Relaxed point defects in Sc2Tc (I4/mmm)

Each is one defect in a periodic cell, named by the atoms that it adds and removes. Nearby atoms may have rearranged, and its site needn't be the most stable one. Unless it was free, the lattice is the bulk crystal's, which may come from another functional.

One interstitial He atom (HeSc32Tc16), relaxed in r2SCAN with the lattice free:
49
Lattice="6.6078 6.6068 0 6.6078 -6.6068 0 0 0 -11.0992" pbc="T T T"
Sc 1.699 -1.652 -9.723
Sc 11.517 -1.652 -9.723
Sc 1.65 1.639 -9.667
Sc 11.565 1.639 -9.667
Sc 4.958 1.664 -9.667
Sc 8.258 1.664 -9.667
Sc 4.955 -1.652 -9.639
Sc 8.26 -1.652 -9.639
He 6.608 4.955 -8.364
Sc 6.608 -3.304 -7.093
Sc 3.291 -0.002 -7.064
Sc 6.608 0.001 -7.093
Sc 9.925 -0.002 -7.064
Sc 3.317 3.305 -7.064
Sc 9.899 3.305 -7.064
Sc 6.608 -6.561 -7.009
Sc 6.608 3.258 -7.009
Tc 4.955 -4.952 -5.564
Tc 8.261 -4.952 -5.564
Tc 4.957 -1.652 -5.614
Tc 8.258 -1.652 -5.614
Tc 4.955 1.648 -5.564
Tc 8.261 1.648 -5.564
Tc 1.66 -1.652 -5.526
Tc 11.555 -1.652 -5.526
Sc 6.608 -6.6 -4.06
Sc 3.321 -3.303 -4.087
Sc 6.608 -3.291 -4.114
Sc 9.895 -3.303 -4.087
Sc 3.321 -0.001 -4.087
Sc 6.608 -0.013 -4.114
Sc 9.895 -0.001 -4.087
Sc 6.608 3.297 -4.06
Sc 1.658 -1.652 -1.572
Sc 11.557 -1.652 -1.572
Sc 4.956 -4.938 -1.545
Sc 8.259 -4.938 -1.545
Sc 4.969 -1.652 -1.519
Sc 8.247 -1.652 -1.519
Sc 4.956 1.635 -1.545
Sc 8.259 1.635 -1.545
Tc 6.608 -6.598 -0.105
Tc 3.308 -3.305 -0.069
Tc 9.908 -3.305 -0.069
Tc 3.308 0.001 -0.069
Tc 9.908 0.001 -0.069
Tc 6.608 3.295 -0.105
Tc 6.608 -3.302 -0.02
Tc 6.608 -0.001 -0.02
